Relaxed structures from a DFT study of the Al vacancy at the threading screw (c-type) dislocation in AlN (P63mc)

They can include metastable forms and reference structures, such as a clean host or a free molecule. Learned potentials proposed many of the starting structures, and made any amorphous part.

The defect in the dipole's cell (Al335N336, charge -3), relaxed in r2SCAN:
671
Lattice="17.0646 -18.8737 2.4891 20.2065 18.8737 -2.4891 0 0 9.9566" pbc="T T T"
N 26.63 11.654 -1.397
N 17.362 11.699 -1.335
N 15.814 14.375 -1.333
N 20.45 11.697 -1.198
N 23.546 11.682 -1.217
N 18.895 14.417 -1.095
Al 14.23 9.908 -1.04
N 21.998 14.4 -1.028
Al 26.668 9.859 -0.854
Al 15.798 7.232 -0.843
Al 17.343 9.905 -0.775
Al 15.78 12.585 -0.843
N 20.438 17.11 -0.774
Al 18.893 7.195 -0.658
Al 25.121 7.165 -0.733
Al 20.448 9.891 -0.651
Al 23.561 9.876 -0.678
Al 25.117 12.568 -0.651
Al 17.337 4.501 -0.585
Al 22.006 7.183 -0.619
Al 18.889 12.598 -0.622
Al 22.004 12.582 -0.559
Al 20.447 4.492 -0.479
Al 23.574 4.478 -0.518
Al 17.316 15.289 -0.519
Al 20.443 15.279 -0.375
Al 22.013 1.799 -0.236
N 34.393 1.811 -0.214
N 4.919 4.513 -0.079
Al 1.812 0.879 0.122
Al 4.918 0.878 0.141
N 31.233 1.832 0.088
N 7.99 4.627 0.138
Al 26.641 -0.944 0.222
Al 35.968 0.876 0.165
N 9.355 2.101 0.181
N 32.822 4.487 0.249
Al 7.981 0.946 0.316
Al 32.803 0.911 0.308
N 9.598 7.235 0.398
Al 25.094 -3.584 0.495
Al 6.471 3.6 0.518
N 11.16 9.919 0.528
N 11.031 -4.509 0.594
N 29.794 -4.51 0.631
Al 29.688 -1.24 0.636
Al 11.021 1.206 0.552
N 11.162 4.541 0.576
N 29.726 4.47 0.739
N 12.715 7.228 0.74
Al 12.651 -3.548 0.768
Al 7.99 6.362 0.818
Al 26.624 -6.297 0.862
Al 28.132 -3.686 0.881
N 31.433 -1.884 0.938
N 12.811 1.897 0.946
Al 9.492 3.753 0.914
N 28.19 7.165 0.904
N 14.262 9.923 0.862
Al 31.321 3.479 0.971
N 26.63 9.851 1.046
N 7.946 -4.521 1.081
N 14.266 4.539 1.054
N 15.815 7.219 1.057
N 17.358 9.917 1.126
N 15.803 12.635 1.057
Al 11.121 -6.288 1.171
Al 29.742 -6.274 1.248
N 26.632 4.463 1.152
Al 11.125 6.322 1.153
N 18.898 7.19 1.244
N 25.087 7.166 1.166
N 23.542 9.883 1.224
Al 9.571 -9.007 1.336
N 28.199 1.724 1.28
N 17.34 4.476 1.315
Al 29.782 6.254 1.313
N 21.994 7.179 1.283
Al 12.677 9.017 1.3
N 20.449 9.897 1.251
N 18.903 12.615 1.279
N 21.997 12.597 1.342
N 25.089 12.582 1.252
N 4.889 -4.488 1.38
N 20.44 4.473 1.424
N 23.544 4.466 1.385
N 17.352 15.324 1.376
Al 31.29 -3.579 1.543
N 15.754 1.74 1.511
Al 12.666 3.626 1.493
Al 14.228 6.332 1.543
Al 28.223 8.96 1.486
Al 14.222 11.716 1.455
N 20.45 15.304 1.525
Al 8.005 -6.321 1.568
Al 9.512 -3.646 1.57
N 6.377 -1.775 1.588
N 9.351 -1.801 1.565
N 34.366 -1.733 1.631
N 18.873 1.766 1.639
N 25.077 1.764 1.581
Al 28.217 3.58 1.607
Al 15.781 9.016 1.605
N 3.335 -1.771 1.706
N 21.985 1.767 1.666
Al 26.667 6.273 1.66
Al 25.105 8.964 1.734
Al 26.651 11.632 1.687
Al 17.326 11.71 1.742
Al 15.747 14.426 1.729
Al 17.325 6.296 1.793
Al 18.884 8.996 1.794
Al 21.996 8.985 1.841
N 17.303 -0.936 1.947
Al 15.754 3.591 1.866
Al 20.438 6.291 1.905
Al 23.552 6.282 1.867
Al 20.44 11.691 1.878
Al 23.554 11.676 1.86
Al 6.463 -3.611 1.951
N 14.094 -1.015 2.031
N 20.426 -0.925 1.957
N 23.534 -0.931 1.996
N 1.802 0.923 2.024
Al 18.872 3.597 2.05
Al 25.11 3.595 1.972
Al 18.876 14.394 1.982
Al 22 14.378 2.048
Al 3.355 -3.604 2.105
N 26.598 -0.956 2.096
N 4.916 0.927 2.051
Al 14.116 0.904 2.1
N 35.949 0.932 2.06
Al 21.991 3.595 2.082
N 18.871 -3.616 2.234
Al 32.716 -0.947 2.247
Al 10.586 -0.523 2.211
N 8.008 0.953 2.192
N 32.752 0.967 2.225
N 15.752 -3.639 2.345
N 21.988 -3.611 2.257
Al 7.834 -0.889 2.311
Al 29.324 0.754 2.285
Al 17.295 0.905 2.291
Al 20.422 0.908 2.345
Al 23.532 0.907 2.346
Al 26.563 0.881 2.259
Al 20.437 17.072 2.298
N 18.871 -14.381 2.359
N 20.428 -6.294 2.428
N 25.102 -3.618 2.399
N 29.573 -0.955 2.399
Al 1.791 -0.913 2.407
Al 4.883 -0.919 2.393
Al 35.933 -0.91 2.387
N 6.478 3.629 2.424
N 15.748 -14.383 2.456
N 17.314 -11.698 2.532
N 20.426 -11.678 2.5
N 18.872 -8.994 2.522
N 17.317 -6.312 2.478
N 23.545 -6.292 2.521
N 23.521 -11.63 2.617
N 15.763 -9.021 2.637
N 21.978 -8.969 2.553
Al 18.863 -1.782 2.633
N 14.195 -11.701 2.714
N 25.1 -8.971 2.727
N 14.209 -6.362 2.675
N 12.634 -3.72 2.671
N 28.195 -3.665 2.744
Al 15.73 -1.781 2.672
Al 21.98 -1.779 2.66
N 11.123 1.149 2.72
Al 3.365 1.779 2.711
N 8.025 6.357 2.717
N 26.655 -6.299 2.763
Al 25.078 -1.781 2.77
Al 6.473 1.788 2.824
Al 34.378 1.752 2.816
N 9.56 3.735 2.793
Al 17.321 -15.303 2.905
Al 20.431 -15.298 2.885
N 12.643 -9.021 2.895
Al 17.321 -4.484 2.941
Al 20.427 -4.473 2.895
N 31.274 3.609 2.89
N 11.077 -11.702 3.026
Al 23.537 -4.472 2.98
Al 4.914 4.487 2.997
Al 14.211 -15.306 3.076
Al 18.879 -12.602 3.052
Al 21.977 -12.582 3.098
Al 20.429 -9.885 3.113
Al 18.879 -7.185 3.063
Al 21.978 -7.167 3.09
N 11.086 -6.344 3.07
N 29.786 -6.248 3.147
Al 14.232 -4.548 3.144
Al 28.153 -1.823 3.06
N 11.162 6.323 3.055
Al 15.773 -12.609 3.158
Al 17.332 -9.906 3.153
Al 23.52 -9.853 3.224
N 9.532 -9.015 3.235
Al 15.786 -7.216 3.186
Al 26.627 -4.489 3.247
Al 12.688 -1.973 3.214
Al 9.572 1.91 3.198
Al 7.979 4.551 3.247
N 29.735 6.268 3.213
N 12.714 9.004 3.2
Al 14.227 -9.912 3.337
Al 25.081 -7.172 3.262
Al 32.877 4.488 3.305
Al 12.666 -12.615 3.41
N 9.432 -3.811 3.436
N 12.698 3.58 3.392
N 14.258 6.301 3.437
N 28.19 8.962 3.388
N 14.265 11.702 3.351
Al 26.639 -9.853 3.465
Al 12.678 -7.223 3.473
N 7.946 -6.365 3.468
N 31.318 -3.447 3.473
Al 31.333 1.882 3.501
N 28.096 3.652 3.496
Al 9.57 7.22 3.47
N 15.809 8.999 3.504
Al 11.121 -9.916 3.642
Al 28.194 -7.156 3.563
N 26.618 6.294 3.564
N 25.08 8.972 3.636
Al 11.129 9.92 3.605
N 26.631 11.649 3.588
N 17.356 11.704 3.641
N 15.813 14.415 3.622
Al 11.11 -4.553 3.66
Al 29.726 -4.442 3.71
N 10.981 -1.367 3.725
Al 11.107 4.532 3.667
N 17.348 6.277 3.693
N 18.899 8.987 3.695
N 21.993 8.982 3.743
Al 9.566 -7.224 3.849
N 15.794 3.562 3.759
Al 29.75 4.479 3.799
N 20.442 6.276 3.806
N 23.533 6.271 3.77
Al 12.671 7.216 3.827
N 20.45 11.697 3.78
N 23.546 11.69 3.762
N 6.429 -3.587 3.86
N 29.617 1.221 3.948
N 18.888 3.574 3.949
N 25.073 3.572 3.88
Al 14.227 9.914 3.939
N 18.903 14.412 3.885
N 3.339 -3.579 4.006
N 14.161 0.839 4.008
N 21.983 3.572 3.982
Al 28.221 7.177 3.978
N 22.008 14.404 3.951
Al 9.317 -2.069 4.143
N 26.579 0.88 4.13
Al 12.462 1.76 4.09
Al 14.208 4.503 4.099
Al 15.776 7.207 4.131
Al 26.663 9.859 4.129
Al 15.778 12.612 4.123
Al 7.966 -4.621 4.204
N 7.893 -0.861 4.151
N 32.797 -0.847 4.166
N 17.316 0.874 4.186
N 20.429 0.881 4.245
N 23.524 0.879 4.246
Al 25.099 7.192 4.249
Al 17.333 9.904 4.2
N 20.468 17.111 4.201
N 1.794 -0.883 4.307
N 4.885 -0.888 4.297
N 35.953 -0.871 4.28
Al 26.633 4.542 4.256
Al 18.88 7.194 4.318
Al 20.442 9.892 4.327
Al 23.554 9.886 4.302
Al 25.122 12.575 4.327
Al 28.026 1.988 4.373
Al 17.308 4.492 4.389
Al 21.993 7.19 4.36
Al 18.889 12.595 4.358
Al 22.005 12.585 4.42
Al 4.909 -4.507 4.455
N 18.905 -1.815 4.532
Al 31.207 -1.772 4.484
Al 15.694 1.79 4.549
Al 20.429 4.495 4.499
Al 23.542 4.493 4.464
Al 17.332 15.293 4.456
N 15.833 -1.846 4.561
N 22.011 -1.806 4.561
N 3.378 1.808 4.611
Al 20.454 15.28 4.602
Al 6.455 -1.817 4.742
N 25.14 -1.798 4.671
Al 34.355 -1.789 4.666
N 6.512 1.815 4.724
Al 18.856 1.803 4.711
Al 21.979 1.804 4.747
Al 25.08 1.802 4.691
N 34.432 1.823 4.713
N 17.314 -15.267 4.805
N 20.43 -15.263 4.787
N 17.338 -4.519 4.841
N 20.448 -4.496 4.796
Al 3.35 -1.813 4.795
N 23.573 -4.488 4.883
N 28.294 -1.834 4.898
N 4.934 4.505 4.9
N 14.19 -15.269 4.972
N 18.879 -12.583 4.953
N 21.989 -12.564 5
N 20.439 -9.881 5.015
N 18.888 -7.199 4.965
N 22 -7.176 4.991
N 14.28 -4.651 5.038
N 12.958 -2.139 5.031
Al 17.348 -0.889 5.021
Al 20.446 -0.885 5.035
N 15.761 -12.591 5.059
N 17.331 -9.909 5.053
N 23.547 -9.854 5.124
N 15.791 -7.251 5.086
N 26.701 -4.491 5.141
Al 14.31 -0.956 5.141
Al 23.564 -0.881 5.08
Al 1.822 0.881 5.1
Al 4.939 0.878 5.122
Al 35.988 0.881 5.13
N 9.655 1.878 5.084
N 8.033 4.553 5.134
Al 17.311 -17.099 5.209
N 14.208 -9.91 5.238
N 25.12 -7.176 5.162
Al 26.747 -0.903 5.18
N 32.861 4.538 5.204
N 12.643 -12.583 5.307
Al 18.887 -3.579 5.314
Al 21.998 -3.573 5.335
Al 8.099 0.886 5.27
Al 32.953 0.915 5.343
Al 18.877 -14.401 5.436
N 26.671 -9.858 5.365
N 12.652 -7.241 5.376
Al 15.784 -3.603 5.417
N 31.448 1.926 5.359
N 9.605 7.225 5.37
Al 15.766 -14.411 5.532
N 11.089 -9.918 5.543
N 28.241 -7.172 5.46
Al 20.435 -6.271 5.507
N 11.111 -4.557 5.544
Al 25.116 -3.561 5.483
Al 11.247 -1.48 5.542
Al 6.482 3.581 5.511
N 11.158 9.915 5.505
Al 17.33 -11.708 5.61
Al 20.428 -11.687 5.577
Al 18.882 -8.988 5.599
Al 21.978 -8.963 5.633
Al 17.336 -6.293 5.552
Al 23.544 -6.262 5.602
N 29.826 -4.468 5.601
N 11.177 4.543 5.559
Al 23.517 -11.651 5.701
Al 15.791 -9.02 5.717
N 29.725 4.49 5.691
N 12.712 7.223 5.725
Al 14.226 -11.704 5.789
Al 25.087 -8.959 5.806
N 9.536 -7.226 5.751
Al 14.264 -6.366 5.772
Al 26.652 -6.254 5.84
Al 12.8 -3.79 5.808
Al 28.23 -3.48 5.809
Al 9.566 3.597 5.834
Al 8.015 6.321 5.791
N 14.263 9.917 5.839
Al 29.825 0.957 5.91
N 28.19 7.182 5.879
Al 12.676 -9.016 5.975
N 9.445 -1.973 5.983
N 12.732 1.823 6.046
Al 31.376 3.649 5.99
N 14.29 4.527 5.984
N 15.817 7.216 6.028
N 26.641 9.876 6.028
N 15.822 12.611 6.026
Al 11.12 -11.706 6.11
N 7.956 -4.573 6.091
Al 11.12 6.313 6.148
N 17.363 9.909 6.101
Al 11.133 -6.317 6.154
Al 29.744 -6.238 6.22
N 28.154 1.827 6.206
N 26.649 4.484 6.163
N 18.903 7.19 6.221
N 25.092 7.177 6.15
N 20.453 9.896 6.229
N 23.547 9.89 6.204
N 25.1 12.596 6.226
Al 9.573 -9.01 6.313
N 31.371 -1.701 6.328
N 17.348 4.484 6.293
Al 29.779 6.271 6.285
N 21.999 7.18 6.263
Al 12.677 9.014 6.279
N 18.911 12.61 6.259
N 22.005 12.6 6.321
N 4.905 -4.476 6.358
Al 12.698 3.648 6.421
N 20.448 4.473 6.402
N 23.553 4.463 6.365
Al 14.228 11.709 6.424
N 17.366 15.32 6.362
Al 9.556 -3.679 6.534
N 15.802 1.776 6.454
Al 14.236 6.319 6.505
Al 28.228 8.976 6.466
N 20.464 15.303 6.501
Al 8.012 -6.349 6.577
Al 31.293 -3.534 6.565
N 6.529 -1.757 6.639
N 34.453 -1.748 6.562
N 25.129 1.744 6.592
N 18.892 1.77 6.614
N 22.006 1.765 6.65
Al 28.246 3.603 6.644
Al 15.784 9.011 6.58
N 3.379 -1.77 6.695
Al 26.673 6.291 6.654
Al 25.113 8.979 6.715
Al 17.337 11.696 6.719
Al 26.675 11.672 6.663
Al 15.785 14.378 6.723
Al 15.768 3.606 6.847
Al 17.33 6.3 6.77
Al 23.558 6.282 6.847
Al 18.89 8.994 6.772
Al 22.002 8.986 6.819
Al 23.565 11.683 6.837
Al 6.497 -3.615 6.944
N 17.363 -0.936 6.925
N 20.459 -0.925 6.937
Al 11.404 0.927 6.875
Al 20.443 6.291 6.884
Al 20.448 11.69 6.857
N 14.344 -0.954 6.996
N 23.58 -0.929 6.978
N 1.825 0.924 7.001
N 4.945 0.926 7.017
N 35.99 0.935 7.034
Al 18.881 3.599 7.026
Al 25.126 3.587 6.954
Al 18.891 14.391 6.959
Al 22.015 14.38 7.026
N 17.327 -17.066 7.108
Al 3.372 -3.602 7.09
N 26.764 -0.952 7.088
Al 14.282 0.881 7.092
Al 22.001 3.594 7.063
N 18.889 -3.617 7.215
N 22.005 -3.609 7.236
Al 32.916 -0.888 7.207
N 11.449 -0.791 7.162
N 8.127 0.935 7.181
Al 26.742 0.92 7.237
N 32.942 0.958 7.196
N 18.879 -14.38 7.337
N 15.777 -3.636 7.324
Al 8.248 -1.007 7.284
Al 17.325 0.907 7.264
Al 20.441 0.908 7.324
Al 23.571 0.907 7.331
Al 20.469 17.069 7.28
N 15.757 -14.38 7.434
N 20.437 -6.296 7.407
N 25.13 -3.602 7.379
Al 1.825 -0.912 7.386
Al 4.969 -0.918 7.364
Al 35.977 -0.907 7.372
N 6.492 3.615 7.409
N 17.32 -11.695 7.511
N 20.434 -11.681 7.479
N 18.877 -8.996 7.501
N 21.987 -8.974 7.532
N 17.326 -6.314 7.454
N 23.555 -6.286 7.501
N 23.539 -11.651 7.598
N 15.767 -9.011 7.618
Al 18.897 -1.782 7.617
Al 22.011 -1.777 7.637
N 14.205 -11.682 7.691
N 25.108 -8.967 7.705
N 14.219 -6.338 7.671
N 26.677 -6.277 7.734
N 12.677 -3.688 7.657
N 28.28 -3.564 7.71
Al 15.812 -1.789 7.692
Al 25.155 -1.759 7.721
Al 3.388 1.774 7.687
N 9.571 3.752 7.717
N 8.026 6.368 7.684
Al 6.516 1.751 7.767
Al 34.451 1.77 7.843
Al 17.329 -15.301 7.884
Al 20.439 -15.299 7.865
N 12.644 -9.003 7.876
Al 17.333 -4.489 7.916
Al 20.441 -4.474 7.873
Al 12.718 -1.804 7.911
N 29.787 0.67 7.936
N 31.295 3.597 7.851
Al 18.884 -12.601 8.031
N 11.085 -11.689 8.011
Al 18.885 -7.186 8.041
Al 23.558 -4.462 7.958
Al 4.923 4.478 7.977
N 11.162 6.325 8.047
Al 14.223 -15.298 8.052
Al 15.778 -12.603 8.135
Al 21.985 -12.589 8.078
Al 17.335 -9.903 8.132
Al 20.434 -9.886 8.092
Al 21.988 -7.167 8.067
N 11.089 -6.293 8.055
N 29.78 -6.26 8.123
Al 28.303 -1.736 8.125
Al 23.531 -9.863 8.2
N 9.536 -8.992 8.215
Al 15.79 -7.207 8.172
Al 25.097 -7.16 8.233
Al 14.24 -4.512 8.163
Al 26.681 -4.448 8.181
Al 31.366 1.737 8.194
Al 7.99 4.568 8.195
N 29.741 6.242 8.188
N 12.715 9.007 8.178
Al 14.229 -9.897 8.318
Al 9.49 2.012 8.299
N 12.83 3.762 8.302
Al 32.882 4.462 8.31
N 14.268 11.691 8.324
Al 12.686 -12.585 8.395
Al 26.639 -9.861 8.442
N 9.534 -3.566 8.398
N 31.367 -3.6 8.435
N 14.295 6.348 8.407
N 28.193 8.952 8.367
Al 12.674 -7.197 8.451
Al 28.194 -7.161 8.54
N 7.983 -6.297 8.469
N 28.231 3.485 8.541
Al 9.57 7.217 8.452
N 15.821 9.011 8.481
Al 11.122 -9.9 8.622
Al 11.121 -4.458 8.643
N 11.231 1.504 8.561
Al 11.141 4.509 8.629
N 26.651 6.241 8.551
N 25.091 8.957 8.614
Al 11.126 9.909 8.584
Al 29.748 -4.469 8.693
N 29.843 -0.693 8.677
N 17.362 6.286 8.674
N 23.548 6.259 8.746
N 18.907 8.987 8.675
N 21.998 8.977 8.721
Al 9.582 -7.194 8.837
N 6.455 -3.565 8.835
N 25.109 3.546 8.847
N 15.821 3.583 8.756
Al 29.814 4.452 8.802
N 20.453 6.274 8.785
Al 12.681 7.219 8.796
N 18.907 3.574 8.926
N 3.359 -3.577 8.988
Al 31.466 -1.822 9.045
N 14.305 0.872 8.95
N 22.004 3.569 8.962
Al 28.234 7.161 8.962
Al 8.074 -4.478 9.144
N 32.987 -0.816 9.076
N 26.743 0.833 9.142
Al 12.886 2.05 9.082
Al 14.276 4.593 9.11
N 8.145 -0.83 9.224
N 17.354 0.875 9.165
N 20.453 0.88 9.224
N 23.574 0.874 9.226
Al 26.706 4.448 9.22
N 1.823 -0.883 9.284
N 4.946 -0.875 9.255
N 35.995 -0.876 9.273
Al 28.459 1.667 9.272
Al 4.939 -4.495 9.434
N 18.874 -1.811 9.518
N 21.994 -1.808 9.537
Al 6.564 -1.795 9.646
N 15.738 -1.82 9.596
N 25.1 -1.823 9.618
N 3.363 1.807 9.589
Al 15.772 1.796 9.566
Al 25.178 1.779 9.635
Al 34.409 -1.788 9.682
N 6.45 1.833 9.669
Al 18.884 1.803 9.693
N 17.324 -15.264 9.784
N 20.439 -15.265 9.765
N 17.31 -4.509 9.819
N 20.434 -4.495 9.774
N 12.568 -1.919 9.767
Al 3.394 -1.805 9.757
Al 9.906 -1.301 9.78
N 18.879 -12.58 9.932
N 18.876 -7.194 9.943
N 23.553 -4.496 9.859
N 14.21 -15.264 9.952
N 15.763 -12.583 10.035
N 21.991 -12.57 9.979
N 17.322 -9.897 10.032
N 20.434 -9.881 9.993
N 21.99 -7.178 9.968
N 28.116 -2.025 9.997
Al 17.303 -0.884 10.008
Al 20.429 -0.885 10.012
Al 23.547 -0.888 10.049
N 23.54 -9.857 10.098
N 15.763 -7.218 10.07
N 25.103 -7.195 10.133
N 26.649 -4.558 10.082
N 14.186 -4.543 10.055
Al 14.094 -0.952 10.069
Al 17.337 -17.097 10.189
N 14.201 -9.903 10.218
N 12.648 -12.598 10.295
N 26.668 -9.863 10.343
N 12.631 -7.22 10.35
Al 18.869 -3.578 10.29
Al 21.984 -3.574 10.312
Al 18.884 -14.4 10.414
N 28.23 -7.186 10.443
Al 15.755 -3.588 10.406
Al 15.776 -14.401 10.51
N 11.087 -9.917 10.521
Al 17.323 -6.284 10.535
Al 20.426 -6.27 10.484
Al 17.33 -11.7 10.588
Al 20.429 -11.688 10.555
Al 18.877 -8.984 10.578
Al 21.974 -8.964 10.609
Al 23.534 -6.27 10.576
Al 23.515 -11.651 10.674
Al 15.778 -9.002 10.695
N 9.531 -7.219 10.735
Al 14.221 -6.306 10.741
Al 14.226 -11.703 10.772
Al 25.079 -8.971 10.782
Al 12.67 -9.003 10.952
Al 11.122 -11.711 11.084
N 17.313 -17.068 12.091
